Relaxed surfaces of Rh2Ni3O6 (C2/m)

Miller indices refer to the conventional cell with roughly a = 5.2 Å, b = 9.0 Å, c = 4.9 Å, beta = 110.6°. A slab's termination, or an adsorbate's site, needn't be the most stable one. Unless it was free, the lattice is the bulk crystal's, which may come from another functional.

A (131) slab (24 Ni, 48 O and 16 Rh atoms), relaxed in r2SCAN+U:
88
Lattice="8.9905 0 0 2.9938 11.8751 0 0 0 20.9756" pbc="T T F"
O 6.693 2.019 7.077
O 3.715 7.983 7.068
Rh 5.241 0.706 7.245
Rh 8.263 0.76 7.276
Ni 2.286 3.567 7.295
Ni 8.284 3.939 7.347
O 9.965 5.059 7.328
Rh 2.258 6.657 7.266
Rh 5.274 6.697 7.267
Ni 8.273 9.502 7.292
Ni 5.272 9.858 7.345
O 6.956 10.993 7.309
O 3.906 2.311 7.405
O 9.55 2.38 7.384
Ni 5.341 3.656 7.422
O 6.657 5.075 7.352
O 3.79 5.229 7.39
O 6.56 8.315 7.382
O 9.901 8.251 7.405
Ni 11.331 9.6 7.422
O 3.654 11.022 7.353
O 9.78 11.157 7.388
O 5.38 6.652 9.242
O 8.366 0.715 9.254
O 2.282 3.628 9.3
O 8.274 9.574 9.299
Rh 3.778 2.243 9.441
Rh 0.747 2.25 9.414
O 8.394 3.82 9.433
Ni 6.793 5.189 9.371
Ni 9.777 5.219 9.356
Ni 3.74 5.281 9.443
Rh 6.74 8.19 9.412
Rh 9.768 8.185 9.441
O 5.395 9.761 9.427
Ni 3.791 11.127 9.372
Ni 6.775 11.163 9.351
Ni 9.714 11.215 9.435
O 5.169 0.661 9.52
O 5.111 3.823 9.459
O 2.167 6.61 9.466
O 11.094 9.771 9.466
O 2.273 0.813 9.583
O 8.266 6.753 9.582
O 6.759 5.189 11.391
O 3.755 11.129 11.393
O 0.645 2.193 11.522
O 3.923 2.183 11.518
Rh 5.266 3.749 11.538
Ni 2.301 6.659 11.54
O 6.636 8.132 11.519
O 9.917 8.118 11.515
Rh 11.253 9.69 11.545
Ni 5.287 0.712 11.552
Ni 2.239 0.819 11.61
Ni 8.261 0.792 11.634
Rh 8.286 3.755 11.558
O 3.888 5.32 11.579
Ni 5.27 6.727 11.636
Ni 8.234 6.754 11.608
Rh 5.283 9.693 11.553
O 6.76 2.365 11.669
O 9.646 5.291 11.725
O 3.754 8.303 11.661
O 6.636 11.232 11.733
O 9.876 11.247 11.657
O 5.264 0.744 13.606
O 2.374 0.93 13.618
O 8.073 0.946 13.637
Ni 0.766 2.093 13.628
Ni 3.68 2.349 13.558
O 8.464 3.627 13.579
O 5.133 3.676 13.57
O 2.267 6.696 13.593
O 5.087 6.889 13.639
O 8.373 6.857 13.614
Ni 6.78 8.063 13.626
Ni 9.674 8.28 13.559
O 5.452 9.57 13.572
O 11.124 9.611 13.577
Ni 6.752 2.42 13.679
Rh 9.761 5.237 13.702
Rh 3.79 5.28 13.702
Ni 3.757 8.359 13.676
Rh 6.751 11.171 13.709
Rh 9.77 11.203 13.705
O 2.323 3.935 13.92
O 8.276 9.83 13.92

A (131) slab (24 Ni, 48 O and 16 Rh atoms), relaxed in r2SCAN+U:
88
Lattice="8.9905 0 0 2.9938 11.8751 0 0 0 20.9756" pbc="T T F"
O 6.686 2.02 7.07
O 3.694 7.967 7.066
Rh 5.24 0.711 7.255
Rh 8.258 0.767 7.264
O 9.535 2.394 7.341
Ni 2.281 3.556 7.28
Ni 8.286 3.964 7.337
O 9.968 5.057 7.289
Rh 2.249 6.654 7.26
Rh 5.264 6.704 7.258
O 6.538 8.33 7.336
Ni 8.271 9.492 7.278
Ni 5.281 9.892 7.334
O 6.964 10.993 7.285
O 3.905 2.308 7.412
Ni 5.329 3.665 7.425
O 6.648 5.081 7.351
O 3.789 5.219 7.387
O 9.898 8.246 7.41
Ni 11.318 9.606 7.423
O 3.646 11.022 7.351
O 9.779 11.157 7.386
O 8.365 0.713 9.241
O 5.37 6.651 9.232
O 2.281 3.633 9.287
Ni 9.767 5.222 9.338
O 8.273 9.57 9.285
Ni 6.768 11.159 9.336
Rh 0.739 2.249 9.388
Rh 3.774 2.244 9.447
O 8.384 3.824 9.422
Ni 6.787 5.188 9.371
Ni 3.723 5.277 9.426
Rh 6.731 8.185 9.386
Rh 9.766 8.181 9.446
O 5.385 9.762 9.418
Ni 3.788 11.126 9.371
Ni 9.71 11.211 9.426
O 5.165 0.654 9.52
O 5.099 3.834 9.471
O 2.168 6.594 9.507
O 11.09 9.773 9.47
O 2.271 0.814 9.578
O 8.265 6.75 9.577
O 0.653 2.199 11.446
O 6.76 5.188 11.399
O 6.65 8.138 11.44
O 3.762 11.127 11.397
O 3.925 2.185 11.525
O 9.922 8.119 11.523
Rh 5.301 9.686 11.55
Rh 11.261 9.688 11.55
Ni 5.292 0.712 11.555
Ni 2.228 0.829 11.614
Ni 8.289 0.798 11.647
Rh 8.298 3.748 11.552
Rh 5.268 3.751 11.55
Ni 2.3 6.65 11.553
Ni 8.224 6.77 11.616
O 6.759 2.359 11.663
O 3.907 5.317 11.695
O 9.636 5.298 11.735
Ni 5.3 6.738 11.656
O 3.762 8.298 11.662
O 6.635 11.239 11.735
O 9.895 11.249 11.698
O 5.28 0.733 13.607
O 2.346 0.938 13.615
Ni 3.653 2.357 13.558
O 8.48 3.598 13.573
O 5.136 3.665 13.586
O 2.283 6.675 13.607
O 8.347 6.875 13.614
Ni 9.662 8.282 13.559
O 5.483 9.541 13.57
O 11.133 9.599 13.583
O 8.106 0.969 13.65
Ni 0.772 2.115 13.697
Ni 6.753 2.408 13.677
Rh 9.757 5.224 13.709
Rh 3.808 5.272 13.715
O 5.127 6.916 13.655
Ni 6.783 8.076 13.706
Ni 3.766 8.348 13.677
Rh 6.752 11.166 13.709
Rh 9.79 11.198 13.71
O 2.299 3.907 13.931
O 8.27 9.827 13.927

A (131) slab with H2O added as an adsorbate (2 H, 24 Ni, 49 O and 16 Rh atoms), relaxed in r2SCAN+U with the first 22 atoms held:
91
Lattice="8.9905 0 0 2.9938 11.8751 0 0 0 20.9756" pbc="T T F"
O 6.674 2.013 5.823
O 3.762 8.055 5.811
Rh 5.224 0.699 5.988
Rh 8.252 0.761 6.028
Ni 2.282 3.573 6.045
Rh 2.267 6.677 6.028
Rh 5.28 6.705 6.02
Ni 8.264 9.504 6.035
O 9.544 2.381 6.131
Ni 8.285 3.943 6.094
O 6.657 5.063 6.103
O 9.967 5.06 6.093
O 3.778 5.258 6.141
O 6.575 8.304 6.136
O 9.898 8.261 6.14
Ni 5.24 9.81 6.091
O 3.645 11.034 6.104
O 6.939 10.984 6.051
O 9.768 11.161 6.133
O 3.897 2.315 6.153
Ni 5.346 3.647 6.169
Ni 11.335 9.605 6.165
O 8.362 0.717 8.009
O 2.284 3.632 8.05
O 5.386 6.643 8
O 8.282 9.57 8.049
Ni 6.793 5.184 8.116
Ni 9.765 5.208 8.103
O 2.164 6.621 8.07
Ni 3.79 11.128 8.112
Ni 6.769 11.164 8.114
Rh 0.744 2.25 8.158
Rh 3.776 2.241 8.187
O 5.108 3.82 8.208
O 8.384 3.811 8.184
Ni 3.741 5.272 8.184
Rh 6.745 8.188 8.16
Rh 9.768 8.184 8.176
O 5.395 9.755 8.183
O 11.084 9.776 8.215
Ni 9.698 11.209 8.17
O 5.172 0.661 8.268
O 2.265 0.818 8.318
O 8.272 6.749 8.322
O 6.761 5.191 10.137
O 3.75 11.125 10.133
Ni 5.279 0.704 10.294
Ni 2.241 0.814 10.338
O 0.641 2.191 10.265
O 3.927 2.187 10.263
Rh 5.267 3.748 10.285
Rh 8.284 3.752 10.3
O 3.884 5.322 10.35
Ni 2.314 6.669 10.283
Ni 8.239 6.75 10.347
O 6.642 8.136 10.266
O 9.925 8.108 10.252
Rh 5.279 9.69 10.293
Rh 11.251 9.691 10.29
Ni 8.259 0.79 10.372
O 6.76 2.369 10.415
O 9.657 5.294 10.444
Ni 5.282 6.727 10.376
O 3.739 8.288 10.395
O 6.636 11.237 10.433
O 9.879 11.238 10.442
O 5.278 0.737 12.346
O 2.375 0.924 12.34
Ni 3.678 2.344 12.299
O 8.464 3.625 12.32
O 5.135 3.673 12.318
O 2.272 6.681 12.322
Ni 9.686 8.269 12.303
O 5.445 9.579 12.321
O 11.135 9.603 12.329
O 8.075 0.943 12.389
Ni 0.774 2.102 12.359
Ni 6.749 2.41 12.424
Rh 9.766 5.225 12.431
Rh 3.794 5.272 12.437
O 8.383 6.849 12.35
O 5.093 6.889 12.377
Ni 6.797 8.075 12.352
Ni 3.763 8.35 12.407
Rh 9.778 11.201 12.448
Rh 6.731 11.182 12.455
O 2.317 3.91 12.659
O 8.267 9.768 12.704
H 7.558 10.275 14.401
O 6.881 10.974 14.565
H 6.074 10.515 14.835

A (131) slab with H2O added as an adsorbate (2 H, 24 Ni, 49 O and 16 Rh atoms), relaxed in r2SCAN+U with the first 22 atoms held:
91
Lattice="8.9905 0 0 2.9938 11.8751 0 0 0 20.9756" pbc="T T F"
O 6.674 2.013 5.823
O 3.762 8.055 5.811
Rh 5.224 0.699 5.988
Rh 8.252 0.761 6.028
Ni 2.282 3.573 6.045
Rh 2.267 6.677 6.028
Rh 5.28 6.705 6.02
Ni 8.264 9.504 6.035
O 9.544 2.381 6.131
Ni 8.285 3.943 6.094
O 6.657 5.063 6.103
O 9.967 5.06 6.093
O 3.778 5.258 6.141
O 6.575 8.304 6.136
O 9.898 8.261 6.14
Ni 5.24 9.81 6.091
O 3.645 11.034 6.104
O 6.939 10.984 6.051
O 9.768 11.161 6.133
O 3.897 2.315 6.153
Ni 5.346 3.647 6.169
Ni 11.335 9.605 6.165
O 8.363 0.719 8.007
O 2.294 3.63 8.05
O 5.383 6.639 8.003
O 8.279 9.57 8.049
Ni 6.794 5.181 8.113
Ni 9.769 5.207 8.128
O 2.167 6.622 8.062
Ni 3.79 11.131 8.113
Ni 6.763 11.162 8.089
Rh 0.747 2.25 8.158
Rh 3.778 2.237 8.189
O 5.105 3.82 8.21
O 8.385 3.805 8.178
Ni 3.736 5.265 8.178
Rh 6.742 8.188 8.159
Rh 9.767 8.183 8.175
O 5.391 9.76 8.178
O 11.086 9.775 8.213
Ni 9.7 11.207 8.173
O 5.166 0.65 8.272
O 2.273 0.812 8.33
O 8.262 6.755 8.312
O 6.754 5.186 10.133
O 3.758 11.13 10.136
O 9.935 8.114 10.248
Ni 5.292 0.713 10.296
O 0.648 2.194 10.263
O 3.925 2.178 10.266
Rh 5.262 3.747 10.287
Rh 8.282 3.75 10.293
Ni 2.309 6.665 10.293
Ni 8.239 6.748 10.332
O 6.64 8.136 10.264
Rh 5.283 9.69 10.295
Rh 11.257 9.694 10.286
Ni 2.242 0.815 10.356
Ni 8.272 0.794 10.382
O 6.746 2.364 10.416
O 3.878 5.316 10.39
O 9.658 5.307 10.404
Ni 5.28 6.727 10.366
O 3.746 8.29 10.393
O 9.888 11.249 10.436
O 6.634 11.223 10.476
Ni 3.694 2.331 12.307
O 8.46 3.644 12.301
O 5.146 3.67 12.322
O 2.284 6.678 12.349
O 8.383 6.859 12.329
Ni 9.668 8.292 12.283
O 5.45 9.563 12.317
O 11.133 9.607 12.323
O 5.269 0.731 12.351
O 2.385 0.918 12.361
O 8.089 0.957 12.394
Ni 0.793 2.126 12.36
Ni 6.769 2.423 12.425
Rh 9.744 5.241 12.442
Rh 3.805 5.27 12.435
O 5.091 6.883 12.367
Ni 6.791 8.07 12.358
Ni 3.763 8.353 12.408
Rh 6.753 11.162 12.449
Rh 9.779 11.202 12.448
O 2.311 3.857 12.699
O 8.274 9.806 12.656
H 1.688 4.44 14.377
O 9.926 5.058 14.552
H 10.32 5.875 14.881

A (131) slab with H2O added as an adsorbate (2 H, 24 Ni, 49 O and 16 Rh atoms), relaxed in r2SCAN+U with the first 22 atoms held:
91
Lattice="8.9905 0 0 2.9938 11.8751 0 0 0 20.9756" pbc="T T F"
O 6.674 2.013 5.823
O 3.762 8.055 5.811
Rh 5.224 0.699 5.988
Rh 8.252 0.761 6.028
Ni 2.282 3.573 6.045
Rh 2.267 6.677 6.028
Rh 5.28 6.705 6.02
Ni 8.264 9.504 6.035
O 9.544 2.381 6.131
Ni 8.285 3.943 6.094
O 6.657 5.063 6.103
O 9.967 5.06 6.093
O 3.778 5.258 6.141
O 6.575 8.304 6.136
O 9.898 8.261 6.14
Ni 5.24 9.81 6.091
O 3.645 11.034 6.104
O 6.939 10.984 6.051
O 9.768 11.161 6.133
O 3.897 2.315 6.153
Ni 5.346 3.647 6.169
Ni 11.335 9.605 6.165
O 8.378 0.725 8.003
O 5.379 6.636 8.004
O 8.268 9.563 8.046
O 2.288 3.644 8.051
Ni 6.791 5.183 8.115
Ni 9.764 5.207 8.108
O 2.16 6.62 8.065
Ni 3.791 11.125 8.11
Ni 6.764 11.161 8.073
O 5.145 0.665 8.247
Rh 3.775 2.241 8.187
Rh 0.75 2.252 8.156
O 5.108 3.818 8.208
O 8.386 3.807 8.185
Ni 3.738 5.263 8.178
Rh 6.743 8.185 8.163
Rh 9.764 8.186 8.173
O 5.399 9.754 8.187
O 11.097 9.762 8.208
Ni 9.71 11.214 8.196
O 2.274 0.813 8.322
O 8.266 6.748 8.323
O 6.755 5.188 10.137
O 3.77 11.124 10.13
O 9.927 8.115 10.249
Ni 5.287 0.697 10.295
Ni 2.24 0.816 10.336
Ni 8.252 0.796 10.343
O 0.646 2.192 10.273
O 3.922 2.173 10.264
Rh 5.26 3.75 10.284
Rh 8.278 3.75 10.297
Ni 2.324 6.682 10.266
Ni 8.238 6.754 10.347
O 6.65 8.137 10.287
Rh 5.286 9.692 10.304
Rh 11.254 9.7 10.279
O 9.883 11.272 10.286
O 6.746 2.379 10.416
O 3.878 5.327 10.373
O 9.651 5.295 10.437
Ni 5.277 6.733 10.369
O 3.752 8.29 10.401
O 6.64 11.206 10.506
O 5.24 0.745 12.342
O 2.38 0.924 12.35
O 8.062 0.935 12.35
Ni 3.686 2.35 12.299
O 8.452 3.618 12.318
O 5.133 3.683 12.317
O 2.256 6.675 12.308
Ni 9.753 8.217 12.295
O 5.42 9.578 12.333
O 11.128 9.622 12.316
Ni 0.763 2.104 12.359
Ni 6.739 2.401 12.43
Rh 9.759 5.211 12.423
Rh 3.784 5.265 12.431
O 8.39 6.847 12.353
O 5.078 6.882 12.375
Ni 6.755 8.028 12.383
Ni 3.765 8.37 12.414
Rh 6.686 11.229 12.479
Rh 9.793 11.225 12.465
O 2.3 3.888 12.648
O 8.212 9.703 12.746
H 8.435 9.854 13.7
O 9.555 11.089 14.42
H 10.406 10.86 14.807

A (131) slab with H2O added as an adsorbate (2 H, 24 Ni, 49 O and 16 Rh atoms), relaxed in r2SCAN+U with the first 22 atoms held:
91
Lattice="8.9905 0 0 2.9938 11.8751 0 0 0 20.9756" pbc="T T F"
O 6.674 2.013 5.823
O 3.762 8.055 5.811
Rh 5.224 0.699 5.988
Rh 8.252 0.761 6.028
Ni 2.282 3.573 6.045
Rh 2.267 6.677 6.028
Rh 5.28 6.705 6.02
Ni 8.264 9.504 6.035
O 9.544 2.381 6.131
Ni 8.285 3.943 6.094
O 6.657 5.063 6.103
O 9.967 5.06 6.093
O 3.778 5.258 6.141
O 6.575 8.304 6.136
O 9.898 8.261 6.14
Ni 5.24 9.81 6.091
O 3.645 11.034 6.104
O 6.939 10.984 6.051
O 9.768 11.161 6.133
O 3.897 2.315 6.153
Ni 5.346 3.647 6.169
Ni 11.335 9.605 6.165
O 8.364 0.718 8.006
O 5.388 6.641 8.003
O 8.281 9.574 8.049
O 2.287 3.629 8.05
Ni 6.793 5.181 8.114
Ni 9.764 5.206 8.107
O 2.158 6.62 8.058
Ni 3.79 11.13 8.113
Ni 6.765 11.163 8.088
Rh 0.747 2.247 8.159
Rh 3.778 2.238 8.189
O 5.11 3.818 8.217
O 8.387 3.806 8.181
Ni 3.732 5.261 8.195
Rh 6.746 8.189 8.158
Rh 9.767 8.185 8.174
O 5.396 9.758 8.176
O 11.085 9.776 8.212
Ni 9.701 11.208 8.173
O 5.166 0.653 8.269
O 2.273 0.812 8.33
O 8.27 6.751 8.319
O 6.766 5.187 10.133
O 3.759 11.127 10.134
O 9.931 8.112 10.248
Ni 5.295 0.711 10.294
O 0.652 2.195 10.266
O 3.933 2.18 10.263
Rh 5.27 3.75 10.288
Rh 8.285 3.753 10.295
Ni 2.325 6.68 10.277
Ni 8.24 6.755 10.34
O 6.65 8.14 10.264
Rh 5.286 9.692 10.292
Rh 11.255 9.696 10.286
Ni 2.24 0.814 10.355
Ni 8.277 0.793 10.389
O 6.76 2.365 10.414
O 3.884 5.336 10.357
O 9.654 5.293 10.436
Ni 5.283 6.733 10.352
O 3.745 8.301 10.388
O 9.888 11.253 10.437
O 6.637 11.226 10.474
Ni 3.687 2.332 12.289
O 8.445 3.642 12.316
O 5.137 3.676 12.332
O 2.275 6.67 12.31
O 8.385 6.858 12.343
Ni 9.681 8.281 12.295
O 5.453 9.565 12.313
O 11.137 9.604 12.322
O 5.277 0.734 12.351
O 2.389 0.916 12.357
O 8.094 0.949 12.398
Ni 0.802 2.144 12.371
Ni 6.768 2.407 12.418
Rh 9.75 5.238 12.425
Rh 3.799 5.271 12.431
O 5.09 6.881 12.351
Ni 6.795 8.074 12.353
Ni 3.766 8.346 12.408
Rh 6.757 11.161 12.448
Rh 9.782 11.196 12.449
O 2.257 3.827 12.699
O 8.273 9.802 12.659
H 2.997 4.37 14.384
O 3.671 5.08 14.52
H 4.492 4.634 14.767

A (131) slab with NH3 added as an adsorbate (3 H, 1 N, 24 Ni, 48 O and 16 Rh atoms), relaxed in r2SCAN+U with the first 22 atoms held:
92
Lattice="8.9905 0 0 2.9938 11.8751 0 0 0 20.9756" pbc="T T F"
O 6.674 2.013 5.823
O 3.762 8.055 5.811
Rh 5.224 0.699 5.988
Rh 8.252 0.761 6.028
Ni 2.282 3.573 6.045
Rh 2.267 6.677 6.028
Rh 5.28 6.705 6.02
Ni 8.264 9.504 6.035
O 9.544 2.381 6.131
Ni 8.285 3.943 6.094
O 6.657 5.063 6.103
O 9.967 5.06 6.093
O 3.778 5.258 6.141
O 6.575 8.304 6.136
O 9.898 8.261 6.14
Ni 5.24 9.81 6.091
O 3.645 11.034 6.104
O 6.939 10.984 6.051
O 9.768 11.161 6.133
O 3.897 2.315 6.153
Ni 5.346 3.647 6.169
Ni 11.335 9.605 6.165
O 8.371 0.721 8.004
O 2.161 6.621 8.043
O 5.385 6.637 8.003
O 8.276 9.565 8.048
O 2.289 3.638 8.052
Ni 6.794 5.183 8.113
Ni 9.766 5.206 8.1
Ni 3.791 11.128 8.111
Ni 6.765 11.161 8.08
Rh 0.749 2.249 8.157
Rh 3.776 2.24 8.19
O 5.109 3.818 8.21
O 8.387 3.807 8.186
Ni 3.742 5.27 8.181
Rh 6.745 8.186 8.159
Rh 9.768 8.183 8.172
O 5.397 9.755 8.18
O 11.094 9.766 8.215
Ni 9.704 11.209 8.199
O 5.154 0.661 8.26
O 2.273 0.814 8.329
O 8.271 6.747 8.319
O 6.764 5.189 10.134
O 3.761 11.125 10.133
O 9.935 8.107 10.245
Ni 5.288 0.699 10.297
O 0.645 2.19 10.268
O 3.932 2.178 10.271
Rh 5.269 3.748 10.283
Rh 8.289 3.756 10.295
Ni 2.325 6.676 10.281
Ni 8.24 6.752 10.342
O 6.649 8.136 10.269
Rh 5.286 9.692 10.292
Rh 11.257 9.693 10.283
Ni 2.238 0.815 10.353
Ni 8.254 0.786 10.365
O 6.764 2.375 10.407
O 3.887 5.324 10.353
O 9.661 5.299 10.44
Ni 5.288 6.729 10.375
O 3.756 8.288 10.395
O 9.864 11.256 10.352
O 6.628 11.232 10.476
Ni 0.794 2.122 12.349
Ni 3.69 2.343 12.301
O 8.47 3.636 12.319
O 5.146 3.675 12.32
O 2.281 6.687 12.319
O 8.387 6.854 12.348
Ni 9.67 8.287 12.277
O 5.446 9.572 12.318
O 11.132 9.611 12.325
O 5.279 0.737 12.373
O 2.385 0.927 12.368
O 8.088 0.953 12.384
Ni 6.765 2.425 12.407
Rh 9.771 5.237 12.426
Rh 3.799 5.275 12.433
O 5.098 6.884 12.378
Ni 6.803 8.088 12.362
Ni 3.772 8.351 12.404
Rh 6.755 11.161 12.446
Rh 9.796 11.204 12.474
O 2.316 3.91 12.658
O 8.243 9.764 12.675
N 9.87 11.208 14.506
H 9.339 10.406 14.833
H 10.837 11.138 14.803
H 6.473 0.18 14.892

A (131) slab with NH3 added as an adsorbate (3 H, 1 N, 24 Ni, 48 O and 16 Rh atoms), relaxed in r2SCAN+U with the first 22 atoms held:
92
Lattice="8.9905 0 0 2.9938 11.8751 0 0 0 20.9756" pbc="T T F"
O 6.674 2.013 5.823
O 3.762 8.055 5.811
Rh 5.224 0.699 5.988
Rh 8.252 0.761 6.028
Ni 2.282 3.573 6.045
Rh 2.267 6.677 6.028
Rh 5.28 6.705 6.02
Ni 8.264 9.504 6.035
O 9.544 2.381 6.131
Ni 8.285 3.943 6.094
O 6.657 5.063 6.103
O 9.967 5.06 6.093
O 3.778 5.258 6.141
O 6.575 8.304 6.136
O 9.898 8.261 6.14
Ni 5.24 9.81 6.091
O 3.645 11.034 6.104
O 6.939 10.984 6.051
O 9.768 11.161 6.133
O 3.897 2.315 6.153
Ni 5.346 3.647 6.169
Ni 11.335 9.605 6.165
O 8.357 0.714 8.011
O 2.283 3.617 8.045
O 2.163 6.637 8.045
O 5.4 6.644 7.994
Ni 6.801 5.181 8.113
Ni 9.785 5.203 8.14
O 8.279 9.578 8.052
Ni 3.787 11.128 8.113
Ni 6.762 11.162 8.086
Rh 0.746 2.246 8.156
Rh 3.777 2.241 8.186
O 5.115 3.81 8.206
O 8.388 3.803 8.195
Ni 3.755 5.286 8.185
Rh 6.744 8.188 8.162
Rh 9.766 8.181 8.174
O 5.39 9.76 8.182
O 11.087 9.773 8.216
Ni 9.695 11.202 8.171
O 5.164 0.65 8.275
O 2.273 0.808 8.326
O 8.26 6.758 8.318
O 6.763 5.182 10.137
O 3.753 11.131 10.138
O 3.882 5.341 10.213
Ni 5.281 0.713 10.296
Ni 2.239 0.816 10.347
O 0.641 2.181 10.272
O 3.919 2.183 10.27
Rh 8.287 3.745 10.302
Rh 5.261 3.752 10.282
Ni 2.32 6.655 10.298
Ni 8.246 6.734 10.335
O 6.634 8.126 10.279
O 9.936 8.105 10.252
Rh 5.28 9.692 10.297
Rh 11.252 9.691 10.288
Ni 8.249 0.789 10.368
O 6.748 2.359 10.428
O 9.68 5.292 10.374
Ni 5.272 6.713 10.379
O 3.749 8.297 10.404
O 9.873 11.241 10.434
O 6.629 11.229 10.484
Ni 0.749 2.057 12.349
Ni 3.681 2.354 12.297
O 8.484 3.626 12.328
O 5.14 3.682 12.32
Ni 9.678 8.277 12.281
O 5.437 9.576 12.322
O 11.12 9.612 12.327
O 5.257 0.734 12.357
O 2.37 0.934 12.369
O 8.06 0.943 12.401
Ni 6.745 2.417 12.422
O 2.268 6.72 12.357
O 8.378 6.843 12.354
O 5.095 6.891 12.417
Ni 6.792 8.093 12.355
Ni 3.761 8.363 12.418
Rh 9.758 11.19 12.445
Rh 9.76 5.244 12.455
Rh 3.81 5.296 12.473
Rh 6.738 11.17 12.456
O 2.382 3.967 12.656
O 8.244 9.794 12.66
N 9.645 5.359 14.502
H 8.804 5.894 14.703
H 9.582 4.451 14.95
H 10.453 5.851 14.872

A (131) slab with NH3 added as an adsorbate (3 H, 1 N, 24 Ni, 48 O and 16 Rh atoms), relaxed in r2SCAN+U with the first 22 atoms held:
92
Lattice="8.9905 0 0 2.9938 11.8751 0 0 0 20.9756" pbc="T T F"
O 6.674 2.013 5.823
O 3.762 8.055 5.811
Rh 5.224 0.699 5.988
Rh 8.252 0.761 6.028
Ni 2.282 3.573 6.045
Rh 2.267 6.677 6.028
Rh 5.28 6.705 6.02
Ni 8.264 9.504 6.035
O 9.544 2.381 6.131
Ni 8.285 3.943 6.094
O 6.657 5.063 6.103
O 9.967 5.06 6.093
O 3.778 5.258 6.141
O 6.575 8.304 6.136
O 9.898 8.261 6.14
Ni 5.24 9.81 6.091
O 3.645 11.034 6.104
O 6.939 10.984 6.051
O 9.768 11.161 6.133
O 3.897 2.315 6.153
Ni 5.346 3.647 6.169
Ni 11.335 9.605 6.165
O 8.382 0.727 8
O 2.16 6.621 8.046
O 5.379 6.634 8.006
O 8.269 9.559 8.047
O 2.289 3.647 8.052
Ni 6.792 5.183 8.114
Ni 9.764 5.206 8.102
Ni 3.791 11.124 8.111
Ni 6.766 11.16 8.074
O 5.142 0.667 8.249
Rh 3.775 2.241 8.189
Rh 0.751 2.252 8.157
O 5.107 3.818 8.21
O 8.386 3.806 8.187
Ni 3.737 5.265 8.177
Rh 6.743 8.184 8.163
Rh 9.767 8.185 8.171
O 5.4 9.755 8.188
O 11.102 9.758 8.207
Ni 9.714 11.216 8.194
O 2.274 0.813 8.324
O 8.267 6.746 8.322
O 6.755 5.188 10.137
O 3.769 11.125 10.132
O 9.927 8.113 10.249
O 9.88 11.276 10.247
Ni 5.29 0.689 10.304
Ni 2.24 0.815 10.338
Ni 8.248 0.792 10.347
O 0.645 2.189 10.276
O 3.926 2.169 10.27
Rh 5.26 3.75 10.284
Rh 8.28 3.752 10.297
Ni 2.319 6.679 10.272
Ni 8.237 6.754 10.346
O 6.649 8.136 10.287
Rh 5.285 9.693 10.304
Rh 11.25 9.702 10.28
O 6.747 2.38 10.413
O 3.875 5.326 10.372
O 9.654 5.296 10.44
Ni 5.275 6.734 10.368
O 3.751 8.29 10.402
O 6.642 11.208 10.508
Ni 3.685 2.352 12.299
O 8.452 3.622 12.319
O 5.133 3.684 12.319
O 2.257 6.676 12.313
Ni 9.746 8.222 12.295
O 5.417 9.579 12.333
O 11.128 9.621 12.317
O 5.244 0.745 12.373
O 2.379 0.923 12.356
O 8.06 0.941 12.361
Ni 0.765 2.107 12.358
Ni 6.743 2.415 12.42
Rh 9.758 5.214 12.426
Rh 3.783 5.267 12.432
O 8.391 6.846 12.353
O 5.077 6.883 12.376
Ni 6.755 8.031 12.384
Ni 3.761 8.369 12.414
Rh 6.683 11.222 12.483
Rh 9.798 11.224 12.491
O 2.299 3.886 12.652
O 8.199 9.692 12.746
H 8.421 9.858 13.707
N 9.606 11.035 14.458
H 6.353 0.057 14.863
H 10.513 10.808 14.859

A (131) slab with NH3 added as an adsorbate (3 H, 1 N, 24 Ni, 48 O and 16 Rh atoms), relaxed in r2SCAN+U with the first 22 atoms held:
92
Lattice="8.9905 0 0 2.9938 11.8751 0 0 0 20.9756" pbc="T T F"
O 6.674 2.013 5.823
O 3.762 8.055 5.811
Rh 5.224 0.699 5.988
Rh 8.252 0.761 6.028
Ni 2.282 3.573 6.045
Rh 2.267 6.677 6.028
Rh 5.28 6.705 6.02
Ni 8.264 9.504 6.035
O 9.544 2.381 6.131
Ni 8.285 3.943 6.094
O 6.657 5.063 6.103
O 9.967 5.06 6.093
O 3.778 5.258 6.141
O 6.575 8.304 6.136
O 9.898 8.261 6.14
Ni 5.24 9.81 6.091
O 3.645 11.034 6.104
O 6.939 10.984 6.051
O 9.768 11.161 6.133
O 3.897 2.315 6.153
Ni 5.346 3.647 6.169
Ni 11.335 9.605 6.165
O 8.362 0.717 8.007
O 2.285 3.626 8.049
O 5.391 6.644 8.002
Ni 6.793 5.182 8.114
Ni 9.767 5.207 8.109
O 2.156 6.625 8.055
O 8.281 9.576 8.051
Ni 3.792 11.131 8.112
Ni 6.768 11.163 8.089
Rh 0.747 2.247 8.158
Rh 3.78 2.239 8.187
O 5.114 3.814 8.214
O 8.388 3.806 8.18
Ni 3.734 5.262 8.202
Rh 6.746 8.188 8.158
Rh 9.768 8.184 8.176
O 5.396 9.759 8.177
O 11.088 9.776 8.214
Ni 9.701 11.208 8.172
O 5.168 0.653 8.268
O 2.273 0.812 8.328
O 8.269 6.753 8.32
O 6.765 5.188 10.134
O 3.762 11.13 10.134
Ni 5.3 0.713 10.292
O 0.653 2.195 10.265
O 3.936 2.178 10.261
Rh 5.271 3.749 10.287
Rh 8.286 3.754 10.292
O 3.874 5.331 10.322
Ni 2.329 6.675 10.288
Ni 8.238 6.756 10.344
O 6.645 8.137 10.266
O 9.938 8.111 10.253
Rh 5.289 9.697 10.29
Rh 11.26 9.696 10.286
Ni 2.244 0.817 10.352
Ni 8.28 0.794 10.389
O 6.765 2.364 10.415
O 9.65 5.305 10.423
Ni 5.278 6.724 10.361
O 3.753 8.299 10.385
O 9.893 11.251 10.438
O 6.641 11.229 10.472
Ni 3.678 2.35 12.282
O 8.453 3.641 12.312
O 5.14 3.677 12.325
O 2.289 6.676 12.34
Ni 6.809 8.09 12.346
Ni 9.685 8.281 12.295
O 5.458 9.576 12.314
O 11.143 9.604 12.326
O 5.287 0.736 12.352
O 2.391 0.921 12.357
O 8.098 0.951 12.401
Ni 0.806 2.146 12.363
Ni 6.768 2.407 12.417
Rh 9.766 5.224 12.415
O 5.099 6.892 12.374
O 8.387 6.861 12.353
Ni 3.776 8.364 12.395
Rh 6.763 11.172 12.447
Rh 3.809 5.27 12.459
Rh 9.787 11.2 12.45
O 2.261 3.839 12.658
O 8.276 9.808 12.664
N 3.9 5.287 14.488
H 4.876 5.328 14.761
H 3.47 4.441 14.85
H 3.413 6.092 14.871
